Relaxed crystal structures

Al4GeO8 (C2/m), relaxed in PBE0:
{"group": "C2/m", "cell": {"a": 11.73, "b": 2.907, "c": 9.128, "beta": 124.54}, "sites": [["Al", "4i", 0.2398, 0, 0.6361], ["Al", "4i", 0.4629, 0, 0.2864], ["Ge", "2a", 0, 0, 0], ["O", "4i", 0.1069, 0, 0.6899], ["O", "4i", 0.1652, 0, 0.22], ["O", "4i", 0.3555, 0, 0.54], ["O", "4i", 0.4398, 0, 0.0782]]}
